Relaxed surfaces of As6Ta7Si5Se (P-4m2)

Miller indices refer to the conventional cell with roughly a = 3.5 Å, c = 51.0 Å. A slab's termination, or an adsorbate's site, needn't be the most stable one. Unless it was free, the lattice is the bulk crystal's, which may come from another functional.

A (001) slab (12 As, 2 Se, 10 Si and 14 Ta atoms), relaxed in r2SCAN with the first 19 atoms held:
38
Lattice="3.4938 0 0 0 3.4938 0 0 0 64.1737" pbc="T T F"
As 1.747 0 6.175
Ta 0 1.747 7.282
Si 0 0 9.244
Si 1.747 1.747 9.241
Ta 1.747 0 11.25
Se 0 1.747 12.283
Ta 0 0 14.259
As 1.747 1.747 15.206
Ta 0 1.747 17.145
As 1.747 0 18.159
As 0 1.747 19.884
Ta 1.747 0 20.943
Si 0 0 22.955
Si 1.747 1.747 22.955
Ta 0 1.747 24.966
As 1.747 0 26.025
As 0 1.747 27.751
Ta 1.747 0 28.764
As 1.747 1.747 30.704
Ta 0 0 31.651
Se 1.747 0 33.628
Ta 0 1.747 34.662
Si 0 0 36.656
Si 1.747 1.747 36.656
Ta 1.747 0 38.646
As 0 1.747 39.711
As 1.747 0 41.47
Ta 0 1.747 42.52
Si 0 0 44.53
Si 1.747 1.747 44.53
Ta 1.747 0 46.534
As 0 1.747 47.591
As 1.747 0 49.35
Ta 0 1.747 50.405
Si 0 0 52.418
Si 1.747 1.747 52.418
Ta 1.747 0 54.401
As 0 1.747 55.494

A (001) slab with H added as an adsorbate (48 As, 1 H, 8 Se, 40 Si and 56 Ta atoms), relaxed in r2SCAN with the first 76 atoms held:
153
Lattice="6.9877 0 0 0 6.9877 0 0 0 64.1737" pbc="T T F"
As 1.747 0 6.175
As 5.241 0 6.175
As 1.747 3.494 6.175
As 5.241 3.494 6.175
Ta 0 1.747 7.282
Ta 3.494 1.747 7.282
Ta 0 5.241 7.282
Ta 3.494 5.241 7.282
Si 0 0 9.244
Si 3.494 0 9.244
Si 1.747 1.747 9.241
Si 5.241 1.747 9.241
Si 0 3.494 9.244
Si 3.494 3.494 9.244
Si 1.747 5.241 9.241
Si 5.241 5.241 9.241
Ta 1.747 0 11.25
Ta 5.241 0 11.25
Ta 1.747 3.494 11.25
Ta 5.241 3.494 11.25
Se 0 1.747 12.283
Se 3.494 1.747 12.283
Se 0 5.241 12.283
Se 3.494 5.241 12.283
Ta 0 0 14.259
Ta 3.494 0 14.259
Ta 0 3.494 14.259
Ta 3.494 3.494 14.259
As 1.747 1.747 15.206
As 5.241 1.747 15.206
As 1.747 5.241 15.206
As 5.241 5.241 15.206
Ta 0 1.747 17.145
Ta 3.494 1.747 17.145
Ta 0 5.241 17.145
Ta 3.494 5.241 17.145
As 1.747 0 18.159
As 5.241 0 18.159
As 1.747 3.494 18.159
As 5.241 3.494 18.159
As 0 1.747 19.884
As 3.494 1.747 19.884
As 0 5.241 19.884
As 3.494 5.241 19.884
Ta 1.747 0 20.943
Ta 5.241 0 20.943
Ta 1.747 3.494 20.943
Ta 5.241 3.494 20.943
Si 0 0 22.955
Si 3.494 0 22.955
Si 1.747 1.747 22.955
Si 5.241 1.747 22.955
Si 0 3.494 22.955
Si 3.494 3.494 22.955
Si 1.747 5.241 22.955
Si 5.241 5.241 22.955
Ta 0 1.747 24.966
Ta 3.494 1.747 24.966
Ta 0 5.241 24.966
Ta 3.494 5.241 24.966
As 1.747 0 26.025
As 5.241 0 26.025
As 1.747 3.494 26.025
As 5.241 3.494 26.025
As 0 1.747 27.751
As 3.494 1.747 27.751
As 0 5.241 27.751
As 3.494 5.241 27.751
Ta 1.747 0 28.764
Ta 5.241 0 28.764
Ta 1.747 3.494 28.764
Ta 5.241 3.494 28.764
As 1.747 1.747 30.704
As 5.241 1.747 30.704
As 1.747 5.241 30.704
As 5.241 5.241 30.704
Ta 0 0 31.654
Ta 3.494 0 31.654
Ta 0 3.494 31.654
Ta 3.494 3.494 31.654
Se 1.747 0 33.631
Se 5.241 0 33.631
Se 1.747 3.494 33.631
Se 5.241 3.494 33.631
Ta 0 1.747 34.659
Ta 3.494 1.747 34.659
Ta 0 5.241 34.659
Ta 3.494 5.241 34.659
Si 0 0 36.655
Si 3.494 0 36.655
Si 1.747 1.747 36.654
Si 5.241 1.747 36.654
Si 0 3.494 36.655
Si 3.494 3.494 36.655
Si 1.747 5.241 36.654
Si 5.241 5.241 36.654
Ta 1.747 0 38.645
Ta 5.241 0 38.645
Ta 1.747 3.494 38.645
Ta 5.241 3.494 38.645
As 0 1.747 39.707
As 3.494 1.747 39.707
As 0 5.241 39.708
As 3.494 5.241 39.708
As 1.747 0 41.465
As 5.241 0 41.465
As 1.747 3.494 41.465
As 5.241 3.494 41.465
Ta 0 1.747 42.52
Ta 3.494 1.747 42.519
Ta 0 5.241 42.52
Ta 3.494 5.241 42.519
Si 0 0 44.53
Si 3.494 0 44.529
Si 1.747 1.747 44.53
Si 5.241 1.747 44.53
Si 0 3.494 44.53
Si 3.494 3.494 44.529
Si 1.747 5.241 44.529
Si 5.241 5.241 44.529
Ta 1.747 0 46.537
Ta 5.241 0 46.537
Ta 1.747 3.494 46.537
Ta 5.241 3.494 46.537
As 0 1.747 47.595
As 3.494 1.747 47.594
As 0 5.241 47.594
As 3.494 5.241 47.593
As 1.746 0.001 49.344
As 5.242 0.001 49.344
As 1.746 3.493 49.344
As 5.242 3.493 49.344
Ta 0 1.747 50.401
Ta 3.494 1.747 50.397
Ta 0 5.241 50.397
Ta 3.494 5.241 50.397
Si 3.494 0.003 52.407
Si 1.751 1.747 52.417
Si 5.237 1.747 52.417
Si 0 3.497 52.417
Si 3.494 3.49 52.407
Si 1.743 5.241 52.407
Si 5.244 5.241 52.407
Si 0 6.984 52.417
Ta 1.773 3.52 54.396
Ta 5.215 3.52 54.396
Ta 1.773 6.962 54.396
Ta 5.215 6.962 54.396
As 0 1.747 55.406
As 3.494 5.241 55.509
As 3.494 1.747 55.555
As 0 5.241 55.555
H 0 1.747 56.913

A (001) slab with H added as an adsorbate (48 As, 1 H, 8 Se, 40 Si and 56 Ta atoms), relaxed in r2SCAN with the first 76 atoms held:
153
Lattice="6.9877 0 0 0 6.9877 0 0 0 64.1737" pbc="T T F"
As 0 1.747 6.175
As 3.494 1.747 6.175
As 0 5.241 6.175
As 3.494 5.241 6.175
Ta 1.747 0 7.265
Ta 5.241 0 7.265
Ta 1.747 3.494 7.265
Ta 5.241 3.494 7.265
Si 0 0 9.248
Si 3.494 0 9.248
Si 1.747 1.747 9.248
Si 5.241 1.747 9.248
Si 0 3.494 9.248
Si 3.494 3.494 9.248
Si 1.747 5.241 9.248
Si 5.241 5.241 9.248
Ta 0 1.747 11.26
Ta 3.494 1.747 11.26
Ta 0 5.241 11.26
Ta 3.494 5.241 11.26
As 1.747 0 12.304
As 5.241 0 12.304
As 1.747 3.494 12.304
As 5.241 3.494 12.304
As 0 1.747 14.102
As 3.494 1.747 14.102
As 0 5.241 14.102
As 3.494 5.241 14.102
Ta 1.747 0 15.145
Ta 5.241 0 15.145
Ta 1.747 3.494 15.145
Ta 5.241 3.494 15.145
Si 0 0 17.148
Si 3.494 0 17.148
Si 1.747 1.747 17.148
Si 5.241 1.747 17.148
Si 0 3.494 17.148
Si 3.494 3.494 17.148
Si 1.747 5.241 17.148
Si 5.241 5.241 17.148
Ta 0 1.747 19.156
Ta 3.494 1.747 19.156
Ta 0 5.241 19.156
Ta 3.494 5.241 19.156
As 1.747 0 20.206
As 5.241 0 20.206
As 1.747 3.494 20.206
As 5.241 3.494 20.206
As 0 1.747 21.964
As 3.494 1.747 21.964
As 0 5.241 21.964
As 3.494 5.241 21.964
Ta 1.747 0 23.032
Ta 5.241 0 23.032
Ta 1.747 3.494 23.032
Ta 5.241 3.494 23.032
Si 0 0 25.02
Si 3.494 0 25.02
Si 1.747 1.747 25.02
Si 5.241 1.747 25.02
Si 0 3.494 25.02
Si 3.494 3.494 25.02
Si 1.747 5.241 25.02
Si 5.241 5.241 25.02
Ta 0 1.747 27.014
Ta 3.494 1.747 27.014
Ta 0 5.241 27.014
Ta 3.494 5.241 27.014
Se 1.747 0 28.047
Se 5.241 0 28.047
Se 1.747 3.494 28.047
Se 5.241 3.494 28.047
Ta 0 0 30.023
Ta 3.494 0 30.023
Ta 0 3.494 30.023
Ta 3.494 3.494 30.023
As 1.747 1.747 30.972
As 5.241 1.747 30.972
As 1.747 5.241 30.972
As 5.241 5.241 30.972
Ta 1.747 0 32.913
Ta 5.241 0 32.913
Ta 1.747 3.494 32.913
Ta 5.241 3.494 32.913
As 0 1.747 33.922
As 3.494 1.747 33.922
As 0 5.241 33.922
As 3.494 5.241 33.922
As 1.747 0 35.654
As 5.241 0 35.654
As 1.747 3.494 35.654
As 5.241 3.494 35.654
Ta 0 1.747 36.71
Ta 3.494 1.747 36.71
Ta 0 5.241 36.71
Ta 3.494 5.241 36.71
Si 0 0 38.722
Si 3.494 0 38.722
Si 1.747 1.747 38.722
Si 5.241 1.747 38.722
Si 0 3.494 38.722
Si 3.494 3.494 38.722
Si 1.747 5.241 38.722
Si 5.241 5.241 38.722
Ta 1.747 0 40.734
Ta 5.241 0 40.735
Ta 1.747 3.494 40.734
Ta 5.241 3.494 40.734
As 0 1.747 41.791
As 3.494 1.747 41.791
As 0 5.241 41.791
As 3.494 5.241 41.791
As 1.747 0 43.522
As 5.241 0 43.523
As 1.747 3.494 43.521
As 5.241 3.494 43.522
Ta 0.001 1.748 44.531
Ta 3.493 1.748 44.531
Ta 0.001 5.24 44.531
Ta 3.493 5.24 44.531
As 1.747 1.747 46.476
As 5.241 1.747 46.475
As 1.747 5.24 46.476
As 5.241 5.241 46.475
Ta 0 0 47.426
Ta 3.494 0 47.426
Ta 0 3.494 47.428
Ta 3.494 3.494 47.428
Se 0.001 1.745 49.397
Se 3.492 1.745 49.397
Se 0.001 5.243 49.397
Se 3.492 5.243 49.397
Ta 1.747 0 50.421
Ta 5.241 0 50.42
Ta 1.747 3.494 50.42
Ta 5.241 3.494 50.424
Si 3.497 0 52.435
Si 6.985 0 52.435
Si 1.747 1.749 52.435
Si 5.241 1.745 52.427
Si 0.002 3.494 52.422
Si 3.491 3.494 52.422
Si 1.747 5.239 52.435
Si 5.241 5.243 52.427
Ta 3.517 1.77 54.387
Ta 6.964 1.77 54.387
Ta 3.517 5.218 54.387
Ta 6.964 5.218 54.387
As 1.747 0 55.418
As 5.241 3.494 55.509
As 5.241 0 55.557
As 1.747 3.494 55.557
H 1.747 0 56.923

A (001) slab with CO added as an adsorbate (48 As, 1 C, 1 O, 8 Se, 40 Si and 56 Ta atoms), relaxed in r2SCAN with the first 76 atoms held:
154
Lattice="6.9877 0 0 0 6.9877 0 0 0 64.1737" pbc="T T F"
As 0 1.747 6.175
As 3.494 1.747 6.175
As 0 5.241 6.175
As 3.494 5.241 6.175
Ta 1.747 0 7.265
Ta 5.241 0 7.265
Ta 1.747 3.494 7.265
Ta 5.241 3.494 7.265
Si 0 0 9.248
Si 3.494 0 9.248
Si 1.747 1.747 9.248
Si 5.241 1.747 9.248
Si 0 3.494 9.248
Si 3.494 3.494 9.248
Si 1.747 5.241 9.248
Si 5.241 5.241 9.248
Ta 0 1.747 11.26
Ta 3.494 1.747 11.26
Ta 0 5.241 11.26
Ta 3.494 5.241 11.26
As 1.747 0 12.304
As 5.241 0 12.304
As 1.747 3.494 12.304
As 5.241 3.494 12.304
As 0 1.747 14.102
As 3.494 1.747 14.102
As 0 5.241 14.102
As 3.494 5.241 14.102
Ta 1.747 0 15.145
Ta 5.241 0 15.145
Ta 1.747 3.494 15.145
Ta 5.241 3.494 15.145
Si 0 0 17.148
Si 3.494 0 17.148
Si 1.747 1.747 17.148
Si 5.241 1.747 17.148
Si 0 3.494 17.148
Si 3.494 3.494 17.148
Si 1.747 5.241 17.148
Si 5.241 5.241 17.148
Ta 0 1.747 19.156
Ta 3.494 1.747 19.156
Ta 0 5.241 19.156
Ta 3.494 5.241 19.156
As 1.747 0 20.206
As 5.241 0 20.206
As 1.747 3.494 20.206
As 5.241 3.494 20.206
As 0 1.747 21.964
As 3.494 1.747 21.964
As 0 5.241 21.964
As 3.494 5.241 21.964
Ta 1.747 0 23.032
Ta 5.241 0 23.032
Ta 1.747 3.494 23.032
Ta 5.241 3.494 23.032
Si 0 0 25.02
Si 3.494 0 25.02
Si 1.747 1.747 25.02
Si 5.241 1.747 25.02
Si 0 3.494 25.02
Si 3.494 3.494 25.02
Si 1.747 5.241 25.02
Si 5.241 5.241 25.02
Ta 0 1.747 27.014
Ta 3.494 1.747 27.014
Ta 0 5.241 27.014
Ta 3.494 5.241 27.014
Se 1.747 0 28.047
Se 5.241 0 28.047
Se 1.747 3.494 28.047
Se 5.241 3.494 28.047
Ta 0 0 30.023
Ta 3.494 0 30.023
Ta 0 3.494 30.023
Ta 3.494 3.494 30.023
As 1.747 1.747 30.974
As 5.241 1.747 30.974
As 1.747 5.241 30.974
As 5.241 5.241 30.974
Ta 1.747 0 32.916
Ta 5.241 0 32.916
Ta 1.747 3.494 32.916
Ta 5.241 3.494 32.916
As 0 1.747 33.926
As 3.494 1.747 33.926
As 0 5.241 33.927
As 3.494 5.241 33.927
As 1.747 0 35.659
As 5.241 0 35.659
As 1.747 3.494 35.659
As 5.241 3.494 35.659
Ta 0 1.747 36.716
Ta 3.494 1.747 36.716
Ta 0 5.241 36.716
Ta 3.494 5.241 36.716
Si 0 0 38.728
Si 3.494 0 38.729
Si 1.747 1.747 38.729
Si 5.241 1.747 38.729
Si 0 3.494 38.728
Si 3.494 3.494 38.729
Si 1.747 5.241 38.729
Si 5.241 5.241 38.729
Ta 1.746 0 40.741
Ta 5.241 0 40.741
Ta 1.746 3.494 40.741
Ta 5.241 3.494 40.741
As 0 1.747 41.799
As 3.494 1.747 41.798
As 0 5.241 41.799
As 3.494 5.241 41.798
As 1.747 0 43.531
As 5.241 0 43.531
As 1.747 3.494 43.531
As 5.241 3.494 43.531
Ta 0 1.747 44.541
Ta 3.494 1.747 44.539
Ta 0 5.241 44.542
Ta 3.494 5.241 44.539
As 1.75 1.747 46.484
As 5.238 1.747 46.484
As 1.75 5.241 46.485
As 5.238 5.241 46.485
Ta 0 0.001 47.432
Ta 0 3.493 47.432
Ta 3.494 3.495 47.442
Ta 3.494 6.987 47.442
Se 0 1.747 49.397
Se 3.494 1.747 49.414
Se 0 5.241 49.401
Se 3.494 5.241 49.421
Ta 1.725 0.009 50.437
Ta 5.263 0.009 50.437
Ta 1.725 3.485 50.437
Ta 5.263 3.485 50.437
Si 3.494 0.007 52.43
Si 3.494 3.487 52.43
Si 1.738 5.241 52.436
Si 5.25 5.241 52.436
Si 0 0 52.461
Si 1.744 1.747 52.454
Si 5.244 1.747 52.454
Si 0 3.494 52.461
Ta 3.494 1.747 54.421
Ta 0 5.241 54.426
Ta 3.494 5.241 54.356
Ta 0 1.747 54.492
As 1.791 3.536 55.534
As 5.197 3.536 55.534
As 1.791 6.946 55.534
As 5.197 6.946 55.534
C 0 1.747 56.662
O 0 1.747 57.803

A (001) slab with CO added as an adsorbate (48 As, 1 C, 1 O, 8 Se, 40 Si and 56 Ta atoms), relaxed in r2SCAN with the first 76 atoms held:
154
Lattice="6.9877 0 0 0 6.9877 0 0 0 64.1737" pbc="T T F"
As 1.747 0 6.175
As 5.241 0 6.175
As 1.747 3.494 6.175
As 5.241 3.494 6.175
Ta 0 1.747 7.282
Ta 3.494 1.747 7.282
Ta 0 5.241 7.282
Ta 3.494 5.241 7.282
Si 0 0 9.244
Si 3.494 0 9.244
Si 1.747 1.747 9.241
Si 5.241 1.747 9.241
Si 0 3.494 9.244
Si 3.494 3.494 9.244
Si 1.747 5.241 9.241
Si 5.241 5.241 9.241
Ta 1.747 0 11.25
Ta 5.241 0 11.25
Ta 1.747 3.494 11.25
Ta 5.241 3.494 11.25
Se 0 1.747 12.283
Se 3.494 1.747 12.283
Se 0 5.241 12.283
Se 3.494 5.241 12.283
Ta 0 0 14.259
Ta 3.494 0 14.259
Ta 0 3.494 14.259
Ta 3.494 3.494 14.259
As 1.747 1.747 15.206
As 5.241 1.747 15.206
As 1.747 5.241 15.206
As 5.241 5.241 15.206
Ta 0 1.747 17.145
Ta 3.494 1.747 17.145
Ta 0 5.241 17.145
Ta 3.494 5.241 17.145
As 1.747 0 18.159
As 5.241 0 18.159
As 1.747 3.494 18.159
As 5.241 3.494 18.159
As 0 1.747 19.884
As 3.494 1.747 19.884
As 0 5.241 19.884
As 3.494 5.241 19.884
Ta 1.747 0 20.943
Ta 5.241 0 20.943
Ta 1.747 3.494 20.943
Ta 5.241 3.494 20.943
Si 0 0 22.955
Si 3.494 0 22.955
Si 1.747 1.747 22.955
Si 5.241 1.747 22.955
Si 0 3.494 22.955
Si 3.494 3.494 22.955
Si 1.747 5.241 22.955
Si 5.241 5.241 22.955
Ta 0 1.747 24.966
Ta 3.494 1.747 24.966
Ta 0 5.241 24.966
Ta 3.494 5.241 24.966
As 1.747 0 26.025
As 5.241 0 26.025
As 1.747 3.494 26.025
As 5.241 3.494 26.025
As 0 1.747 27.751
As 3.494 1.747 27.751
As 0 5.241 27.751
As 3.494 5.241 27.751
Ta 1.747 0 28.764
Ta 5.241 0 28.764
Ta 1.747 3.494 28.764
Ta 5.241 3.494 28.764
As 1.747 1.747 30.704
As 5.241 1.747 30.704
As 1.747 5.241 30.704
As 5.241 5.241 30.704
Ta 0 0 31.653
Ta 3.494 0 31.653
Ta 0 3.494 31.653
Ta 3.494 3.494 31.653
Se 1.747 0 33.63
Se 5.241 0 33.63
Se 1.747 3.494 33.63
Se 5.241 3.494 33.63
Ta 0 1.747 34.656
Ta 3.494 1.747 34.656
Ta 0 5.241 34.656
Ta 3.494 5.241 34.656
Si 0 0 36.651
Si 3.494 0 36.651
Si 1.747 1.747 36.65
Si 5.241 1.747 36.65
Si 0 3.494 36.651
Si 3.494 3.494 36.651
Si 1.747 5.241 36.65
Si 5.241 5.241 36.65
Ta 1.747 0 38.64
Ta 5.241 0 38.64
Ta 1.747 3.494 38.64
Ta 5.241 3.494 38.64
As 0 1.747 39.703
As 3.494 1.747 39.703
As 0 5.241 39.703
As 3.494 5.241 39.703
As 1.747 0 41.459
As 5.241 0 41.458
As 1.747 3.494 41.458
As 5.241 3.494 41.458
Ta 0 1.747 42.512
Ta 3.494 1.747 42.512
Ta 0 5.241 42.512
Ta 3.494 5.241 42.512
Si 0 0 44.521
Si 3.494 0 44.521
Si 1.747 1.747 44.521
Si 5.241 1.747 44.521
Si 0 3.494 44.521
Si 3.494 3.494 44.521
Si 1.747 5.241 44.521
Si 5.241 5.241 44.521
Ta 1.747 0 46.527
Ta 5.241 0 46.527
Ta 1.747 3.494 46.527
Ta 5.241 3.494 46.527
As 0 1.747 47.583
As 3.494 1.747 47.583
As 0 5.24 47.583
As 3.494 5.24 47.583
As 1.747 0 49.338
As 5.241 0 49.339
As 1.747 3.494 49.339
As 5.241 3.494 49.342
Ta 0.004 1.743 50.392
Ta 3.49 1.743 50.392
Ta 0.004 5.245 50.392
Ta 3.49 5.245 50.392
Si 0 0 52.416
Si 3.494 0 52.416
Si 1.747 1.747 52.416
Si 5.241 1.743 52.397
Si 0.004 3.494 52.397
Si 3.49 3.494 52.397
Si 1.747 5.241 52.416
Si 5.241 5.245 52.397
Ta 5.241 3.494 54.339
Ta 5.241 0 54.41
Ta 1.747 3.494 54.41
Ta 1.747 0 54.464
As 3.536 1.789 55.506
As 6.946 1.789 55.506
As 3.536 5.199 55.506
As 6.946 5.199 55.506
C 1.747 0 56.638
O 1.747 0 57.779
